Relaxed crystal structures

Ta6O (C2/m), relaxed in r2SCAN:
{"group": "C2/m", "cell": {"a": 4.874, "b": 9.649, "c": 4.868, "beta": 95.71}, "sites": [["Ta", "4i", 0.2868, 0, 0.7178], ["Ta", "8j", 0.24, 0.1671, 0.2447], ["O", "2a", 0, 0, 0]]}

Ba2Ta5O9 (P4/mmm), relaxed in r2SCAN:
{"group": "P4/mmm", "cell": {"a": 4.171, "c": 12.205}, "sites": [["Ba", "2g", 0, 0, 0.169], ["Ta", "1c", 0.5, 0.5, 0], ["Ta", "2e", 0, 0.5, 0.5], ["Ta", "2h", 0.5, 0.5, 0.3385], ["O", "1b", 0, 0, 0.5], ["O", "2f", 0, 0.5, 0], ["O", "2h", 0.5, 0.5, 0.1612], ["O", "4i", 0, 0.5, 0.3259]]}

Sr7In3O2 (I4/mmm), relaxed in r2SCAN:
{"group": "I4/mmm", "cell": {"a": 4.964, "c": 30.986}, "sites": [["Sr", "2a", 0, 0, 0], ["Sr", "8g", 0, 0.5, 0.0926], ["Sr", "4e", 0, 0, 0.2083], ["In", "2b", 0, 0, 0.5], ["In", "4e", 0, 0, 0.323], ["O", "4e", 0, 0, 0.0808]]}

Sr7SnSb2O2 (I4/mmm), no spin, relaxed in r2SCAN:
{"group": "I4/mmm", "cell": {"a": 5.054, "c": 27.483}, "sites": [["Sr", "2a", 0, 0, 0], ["Sr", "8g", 0, 0.5, 0.0943], ["Sr", "4e", 0, 0, 0.1985], ["Sn", "2b", 0, 0, 0.5], ["Sb", "4e", 0, 0, 0.3204], ["O", "4e", 0, 0, 0.0956]]}

Sr7In3O2 (Cmmm), relaxed in PBEsol:
{"group": "Cmmm", "cell": {"a": 5.047, "b": 25.186, "c": 5.216}, "sites": [["Sr", "2a", 0, 0, 0], ["Sr", "4i", 0, 0.2019, 0], ["Sr", "4i", 0, 0.3995, 0], ["Sr", "4j", 0, 0.1025, 0.5], ["In", "2c", 0.5, 0, 0.5], ["In", "4j", 0, 0.2922, 0.5], ["O", "4i", 0, 0.1031, 0]]}

Sr2AlO4 (I4/mmm), relaxed in r2SCAN:
{"group": "I4/mmm", "cell": {"a": 3.804, "c": 12.439}, "sites": [["Sr", "4e", 0, 0, 0.3574], ["Al", "2a", 0, 0, 0], ["O", "4c", 0, 0.5, 0], ["O", "4e", 0, 0, 0.1548]]}

Sr2AlO4 (P1), relaxed in r2SCAN:
{"group": "P1", "cell": {"a": 4.918, "b": 8.76, "c": 6.295, "alpha": 73.96, "beta": 75.31, "gamma": 56.63}, "sites": [["Sr", "1a", 0.3939, 0.9194, 0.3305], ["Sr", "1a", 1.0577, 0.7958, 0.8917], ["Sr", "1a", 0.6354, 0.4507, 0.4072], ["Sr", "1a", 1.3044, 0.1743, 0.7152], ["Al", "1a", 0.7884, 0.55, -0.124], ["Al", "1a", 0.459, 0.3012, 0.0675], ["O", "1a", 0.5975, 0.0771, 0.0319], ["O", "1a", 0.7851, 0.3441, 0.0092], ["O", "1a", 0.855, 0.9627, 0.5345], ["O", "1a", -0.0814, 1.0982, 0.5847], ["O", "1a", 0.247, 0.3543, 0.3321], ["O", "1a", 0.2156, 0.461, 0.8408], ["O", "1a", 0.6015, 0.6584, -0.3667], ["O", "1a", 0.5629, 0.7112, 1.0643]]}
